Relaxed structures from a DFT study of CH3CCHCCH adsorbed on Sc/Si-terminated ScSi(010) (axes c < a < b)

They can include metastable forms and reference structures, such as a clean host or a free molecule. Learned potentials proposed many of the starting structures, and made any amorphous part.

A slab (C5H5Sc32Si32), relaxed in rev-vdW-DF2 with the first 32 atoms held:
74
Lattice="10.8048 0 0 -0.896 10.7675 0 0 0 25" pbc="T T F"
Sc 0.619 0.673 6
Sc 6.022 0.673 6
Sc 3.096 3.365 6
Sc 8.499 3.365 6
Sc 0.171 6.057 6
Sc 5.574 6.057 6
Sc 2.648 8.749 6
Sc 8.051 8.749 6
Si 3.321 0.673 6.562
Si 8.723 0.673 6.562
Si 0.395 3.365 6.562
Si 5.798 3.365 6.562
Si 2.873 6.057 6.562
Si 8.275 6.057 6.562
Si -0.053 8.749 6.562
Si 5.35 8.749 6.562
Si 4.559 2.019 8.182
Si 9.961 2.019 8.182
Si 1.634 4.711 8.182
Si 7.036 4.711 8.182
Si 4.111 7.403 8.182
Si 9.514 7.403 8.182
Si 1.186 10.095 8.182
Si 6.588 10.095 8.182
Sc 1.858 2.019 8.744
Sc 7.26 2.019 8.744
Sc 4.335 4.711 8.744
Sc 9.738 4.711 8.744
Sc 1.41 7.403 8.744
Sc 6.812 7.403 8.744
Sc 3.887 10.095 8.744
Sc 9.289 10.095 8.744
Sc 4.561 2.015 10.928
Sc 9.921 1.999 10.926
Sc 1.632 4.711 10.937
Sc 9.521 7.364 10.928
Sc 1.168 10.053 10.925
Sc 6.549 10.099 10.928
Sc 7.068 4.719 10.975
Sc 4.114 7.437 10.969
Si 1.799 1.953 11.436
Si 7.245 2.012 11.528
Si 9.758 4.673 11.541
Si 4.389 4.771 11.459
Si 1.402 7.388 11.53
Si 6.813 7.408 11.464
Si 3.847 10.113 11.543
Si 9.257 10.059 11.451
Si 3.138 3.393 12.869
Si 0.547 0.59 13.052
Si 8.039 8.738 13.118
Si 5.971 0.663 13.196
Si 8.53 3.344 13.201
Si 0.166 6.004 13.199
Si 2.622 8.781 13.201
Si 5.579 6.061 13.356
Sc 8.697 0.646 13.573
Sc 5.77 3.368 13.608
Sc 2.878 6.026 13.614
Sc 8.255 6.058 13.58
Sc -0.082 8.718 13.572
Sc 5.352 8.725 13.582
Sc 0.501 3.241 13.727
Sc 3.162 0.812 13.751
C 3.672 4.041 14.627
C 4.685 5.061 14.788
C 2.075 2.253 15.252
C 2.835 3.386 15.583
H -0.076 2.302 15.836
H 4.984 5.396 15.794
C 0.933 1.922 16.191
H 0.76 0.842 16.311
H 2.809 3.799 16.611
H 1.058 2.382 17.189

A slab (C5H5Sc32Si32), relaxed in rev-vdW-DF2 with the first 32 atoms held:
74
Lattice="10.8048 0 0 -0.896 10.7675 0 0 0 25" pbc="T T F"
Sc 0.619 0.673 6
Sc 6.022 0.673 6
Sc 3.096 3.365 6
Sc 8.499 3.365 6
Sc 0.171 6.057 6
Sc 5.574 6.057 6
Sc 2.648 8.749 6
Sc 8.051 8.749 6
Si 3.321 0.673 6.562
Si 8.723 0.673 6.562
Si 0.395 3.365 6.562
Si 5.798 3.365 6.562
Si 2.873 6.057 6.562
Si 8.275 6.057 6.562
Si -0.053 8.749 6.562
Si 5.35 8.749 6.562
Si 4.559 2.019 8.182
Si 9.961 2.019 8.182
Si 1.634 4.711 8.182
Si 7.036 4.711 8.182
Si 4.111 7.403 8.182
Si 9.514 7.403 8.182
Si 1.186 10.095 8.182
Si 6.588 10.095 8.182
Sc 1.858 2.019 8.744
Sc 7.26 2.019 8.744
Sc 4.335 4.711 8.744
Sc 9.738 4.711 8.744
Sc 1.41 7.403 8.744
Sc 6.812 7.403 8.744
Sc 3.887 10.095 8.744
Sc 9.289 10.095 8.744
Sc 4.586 2.004 10.948
Sc 9.934 2.045 10.916
Sc 7.037 4.711 10.919
Sc 1.634 4.752 10.927
Sc 4.123 7.392 10.933
Sc 9.532 7.378 10.948
Sc 1.173 10.107 10.947
Sc 6.548 10.092 10.927
Si 1.89 2.09 11.462
Si 4.34 4.694 11.492
Si 1.413 7.418 11.494
Si 6.83 7.4 11.493
Si 3.873 10.091 11.494
Si 9.222 10.058 11.462
Si 7.284 2.034 11.581
Si 9.725 4.687 11.581
Si 0.526 0.76 12.874
Si 5.606 6.028 13.138
Si 2.685 8.717 13.092
Si 5.967 0.639 13.168
Si 3.148 3.346 13.174
Si 0.201 6.116 13.168
Si 8.076 8.699 13.174
Sc 8.699 0.611 13.592
Si 8.601 3.271 13.551
Sc 0.454 3.395 13.593
Sc 5.852 3.356 13.597
Sc 2.903 6.049 13.571
Sc 8.289 6.004 13.598
Sc 5.361 8.72 13.571
Sc 3.162 0.576 13.71
Sc 0.033 8.919 13.712
C -0.04 1.28 14.636
C 9.702 2.257 14.856
C 0.832 10.432 15.39
C 0.729 0.581 15.656
H 9.432 2.505 15.894
H 1.48 8.682 16.538
H 2.643 9.989 16.547
C 1.555 9.786 16.56
H 0.472 0.823 16.708
H 1.168 10.126 17.539

A slab (C5H5Sc32Si32), relaxed in rev-vdW-DF2 with the first 32 atoms held:
74
Lattice="10.8048 0 0 -0.896 10.7675 0 0 0 25" pbc="T T F"
Sc 0.619 0.673 6
Sc 6.022 0.673 6
Sc 3.096 3.365 6
Sc 8.499 3.365 6
Sc 0.171 6.057 6
Sc 5.574 6.057 6
Sc 2.648 8.749 6
Sc 8.051 8.749 6
Si 3.321 0.673 6.562
Si 8.723 0.673 6.562
Si 0.395 3.365 6.562
Si 5.798 3.365 6.562
Si 2.873 6.057 6.562
Si 8.275 6.057 6.562
Si -0.053 8.749 6.562
Si 5.35 8.749 6.562
Si 4.559 2.019 8.182
Si 9.961 2.019 8.182
Si 1.634 4.711 8.182
Si 7.036 4.711 8.182
Si 4.111 7.403 8.182
Si 9.514 7.403 8.182
Si 1.186 10.095 8.182
Si 6.588 10.095 8.182
Sc 1.858 2.019 8.744
Sc 7.26 2.019 8.744
Sc 4.335 4.711 8.744
Sc 9.738 4.711 8.744
Sc 1.41 7.403 8.744
Sc 6.812 7.403 8.744
Sc 3.887 10.095 8.744
Sc 9.289 10.095 8.744
Sc 4.541 1.979 10.925
Sc 9.922 2.025 10.928
Sc 1.594 4.692 10.927
Sc 7.039 4.708 10.927
Sc 4.109 7.404 10.936
Sc 1.193 10.058 10.928
Sc 9.546 7.412 10.975
Sc 6.591 10.13 10.969
Si 4.276 4.646 11.437
Si 1.825 1.985 11.451
Si 7.22 2.039 11.543
Si 9.722 4.705 11.529
Si 1.431 7.366 11.541
Si 6.867 7.465 11.458
Si 3.879 10.082 11.53
Si 9.29 10.101 11.464
Si 5.616 6.087 12.867
Si 0.608 0.664 13.118
Si 3.023 3.284 13.054
Si 5.995 0.708 13.202
Si 8.448 3.356 13.197
Si 0.202 6.037 13.201
Si 2.643 8.697 13.199
Si 8.056 8.754 13.356
Sc 3.291 0.644 13.572
Sc 8.725 0.651 13.582
Sc 0.369 3.34 13.573
Sc 8.247 6.062 13.608
Sc 5.355 8.72 13.614
Sc -0.073 8.751 13.58
Sc 2.979 5.935 13.727
Sc 5.638 3.508 13.753
C 6.148 6.736 14.625
C 7.161 7.755 14.788
C 4.55 4.949 15.253
C 5.309 6.084 15.581
H 2.397 4.996 15.836
H 7.459 8.088 15.794
C 3.407 4.621 16.193
H 3.238 3.541 16.319
H 5.281 6.501 16.607
H 3.531 5.084 17.189

A slab (C5H5Sc32Si32), relaxed in rev-vdW-DF2 with the first 32 atoms held:
74
Lattice="10.8048 0 0 -0.896 10.7675 0 0 0 25" pbc="T T F"
Sc 0.619 0.673 6
Sc 6.022 0.673 6
Sc 3.096 3.365 6
Sc 8.499 3.365 6
Sc 0.171 6.057 6
Sc 5.574 6.057 6
Sc 2.648 8.749 6
Sc 8.051 8.749 6
Si 3.321 0.673 6.562
Si 8.723 0.673 6.562
Si 0.395 3.365 6.562
Si 5.798 3.365 6.562
Si 2.873 6.057 6.562
Si 8.275 6.057 6.562
Si -0.053 8.749 6.562
Si 5.35 8.749 6.562
Si 4.559 2.019 8.182
Si 9.961 2.019 8.182
Si 1.634 4.711 8.182
Si 7.036 4.711 8.182
Si 4.111 7.403 8.182
Si 9.514 7.403 8.182
Si 1.186 10.095 8.182
Si 6.588 10.095 8.182
Sc 1.858 2.019 8.744
Sc 7.26 2.019 8.744
Sc 4.335 4.711 8.744
Sc 9.738 4.711 8.744
Sc 1.41 7.403 8.744
Sc 6.812 7.403 8.744
Sc 3.887 10.095 8.744
Sc 9.289 10.095 8.744
Sc 9.946 2.032 10.948
Sc 1.623 4.711 10.949
Sc 7.021 4.726 10.92
Sc 4.129 7.384 10.919
Sc 1.19 10.084 10.948
Sc 6.582 10.099 10.941
Sc 4.552 2.004 10.955
Sc 9.526 7.397 10.954
Si 7.24 2.028 11.497
Si 1.889 2.056 11.463
Si 4.319 4.692 11.512
Si 9.733 4.721 11.502
Si 1.419 7.382 11.503
Si 6.827 7.412 11.504
Si 9.248 10.048 11.467
Si 3.902 10.082 11.489
Si 0.595 0.676 12.884
Si 8.436 3.427 13.075
Si 2.722 8.684 13.065
Si 6.013 0.672 13.168
Si 3.07 3.35 13.189
Si 0.17 6.048 13.193
Si 5.575 6.055 13.156
Si 8.068 8.765 13.189
Sc 5.778 3.371 13.589
Sc 2.884 6.04 13.591
Sc 8.264 6.072 13.593
Sc 5.369 8.738 13.584
Sc 3.232 0.56 13.67
Sc 8.747 0.782 13.689
Sc 0.292 3.271 13.694
Sc 0.076 8.873 13.717
C 0.938 0.546 14.79
C 0.967 10.338 15.187
C 9.741 1.908 15.433
C 0.205 1.44 15.685
H 8.481 3.546 16.134
H 1.2 10.241 16.263
C 9.063 2.695 16.531
H 0.706 1.621 16.659
H 8.338 2.053 17.062
H 9.766 3.083 17.293

A slab (C5H5Sc32Si32), relaxed in rev-vdW-DF2 with the first 32 atoms held:
74
Lattice="10.8048 0 0 -0.896 10.7675 0 0 0 25" pbc="T T F"
Sc 0.619 0.673 6
Sc 6.022 0.673 6
Sc 3.096 3.365 6
Sc 8.499 3.365 6
Sc 0.171 6.057 6
Sc 5.574 6.057 6
Sc 2.648 8.749 6
Sc 8.051 8.749 6
Si 3.321 0.673 6.562
Si 8.723 0.673 6.562
Si 0.395 3.365 6.562
Si 5.798 3.365 6.562
Si 2.873 6.057 6.562
Si 8.275 6.057 6.562
Si -0.053 8.749 6.562
Si 5.35 8.749 6.562
Si 4.559 2.019 8.182
Si 9.961 2.019 8.182
Si 1.634 4.711 8.182
Si 7.036 4.711 8.182
Si 4.111 7.403 8.182
Si 9.514 7.403 8.182
Si 1.186 10.095 8.182
Si 6.588 10.095 8.182
Sc 1.858 2.019 8.744
Sc 7.26 2.019 8.744
Sc 4.335 4.711 8.744
Sc 9.738 4.711 8.744
Sc 1.41 7.403 8.744
Sc 6.812 7.403 8.744
Sc 3.887 10.095 8.744
Sc 9.289 10.095 8.744
Sc 7.056 4.714 10.929
Sc 4.129 7.407 10.918
Sc 9.524 7.401 10.947
Sc 6.573 10.092 10.937
Sc 4.547 2.018 10.964
Sc 9.956 2.009 10.961
Sc 1.649 4.702 10.957
Sc 1.176 10.1 10.969
Si 4.381 4.732 11.433
Si 9.253 10.061 11.449
Si 1.853 2.025 11.501
Si 7.246 2.016 11.504
Si 9.742 4.711 11.509
Si 1.42 7.396 11.494
Si 6.825 7.404 11.509
Si 3.878 10.097 11.51
Si 0.589 0.691 13.131
Si 3.11 3.385 13.149
Si 5.585 6.05 13.136
Si 2.69 8.697 13.098
Si 5.997 0.672 13.178
Si 8.474 3.368 13.16
Si 0.179 6.065 13.164
Si 8.061 8.751 13.15
Sc 8.714 0.675 13.585
Sc 0.392 3.366 13.626
Sc 5.778 3.371 13.574
Sc 2.899 6.047 13.562
Sc 8.28 6.06 13.588
Sc 5.365 8.733 13.58
Sc -0.009 8.795 13.667
Sc 3.218 0.582 13.786
C 1.407 1.505 14.739
C 2.272 2.677 14.736
C 0.669 9.933 15.485
H 2.688 3.027 15.694
C 1.603 0.501 15.78
H 0.883 7.864 16.185
C 0.944 8.905 16.564
H 1.906 0.878 16.778
H 1.955 9.009 16.999
H 0.215 8.981 17.39
